Relaxed surfaces of Sc5SiS4 (I4/m)

Miller indices refer to the conventional cell with roughly a = 8.3 Å, c = 5.3 Å. A slab's termination, or an adsorbate's site, needn't be the most stable one. Unless it was free, the lattice is the bulk crystal's, which may come from another functional.

A (001) slab (16 S, 20 Sc and 4 Si atoms), relaxed in r2SCAN:
40
Lattice="8.3397 0 0 0 8.3397 0 0 0 22.7911" pbc="T T F"
Si 4.17 4.17 7.193
S 5.839 0.814 7.378
S 0.814 2.501 7.378
S 7.526 5.839 7.378
S 2.501 7.526 7.378
Sc 0 0 7.649
Sc 3.344 1.704 7.619
Sc 6.636 3.344 7.619
Sc 1.704 4.996 7.619
Sc 4.996 6.636 7.619
Sc 4.17 4.17 10.012
Sc 5.856 0.83 10.098
S 3.349 1.66 10.101
Sc 0.83 2.484 10.098
S 6.68 3.349 10.101
S 1.66 4.991 10.101
Sc 7.51 5.856 10.098
S 4.991 6.68 10.101
Sc 2.484 7.51 10.098
Si 0 0 10.159
Si 4.17 4.17 12.632
S 5.83 0.821 12.69
Sc 3.34 1.686 12.693
S 0.821 2.51 12.69
Sc 6.654 3.34 12.693
Sc 1.686 5 12.693
S 7.519 5.83 12.69
Sc 5 6.654 12.693
S 2.51 7.519 12.69
Sc 0 0 12.779
Sc 4.17 4.17 15.142
Sc 5.874 0.826 15.172
Sc 0.826 2.466 15.172
Sc 7.514 5.874 15.172
Sc 2.466 7.514 15.172
S 3.356 1.669 15.413
S 6.67 3.356 15.413
S 1.669 4.984 15.413
S 4.984 6.67 15.413
Si 0 0 15.598

A (310) slab (16 S, 20 Sc and 4 Si atoms), relaxed in r2SCAN:
40
Lattice="5.2608 0 0 2.6304 13.1863 0 0 0 22.879" pbc="T T F"
Si 5.261 5.266 7.255
S 2.63 2.603 7.447
S 2.63 7.973 7.429
S 5.261 10.544 7.39
S 2.63 13.168 7.365
Sc 2.63 5.277 7.618
Sc 5.261 7.869 7.645
Sc 2.63 0.005 7.662
Sc 5.261 2.668 7.685
Sc 2.63 10.551 7.725
Sc 0 -0.001 10.144
Sc 2.63 2.61 10.146
S 2.63 5.262 10.131
Sc 5.261 5.267 10.06
Sc 2.63 7.915 10.11
S 5.261 7.913 10.128
Sc 5.261 10.567 10.137
S 5.261 2.659 10.198
S 2.63 10.53 10.171
Si 5.261 13.185 10.167
S 2.63 2.65 12.748
Sc 2.63 5.302 12.733
S 5.261 5.253 12.681
Si 2.63 7.913 12.712
Sc 5.261 7.913 12.735
Sc 2.63 10.531 12.742
S 5.261 10.568 12.708
S 0 -0.001 12.751
Sc 5.261 2.644 12.819
Sc 5.261 13.184 12.769
Sc 5.261 0.042 15.234
Sc 5.261 5.244 15.194
Sc 2.63 7.907 15.217
Sc 5.261 10.547 15.154
Sc 2.63 2.635 15.261
S 2.63 5.309 15.432
S 5.261 7.93 15.514
S 2.63 10.554 15.489
S 5.261 13.125 15.45
Si 5.261 2.646 15.624
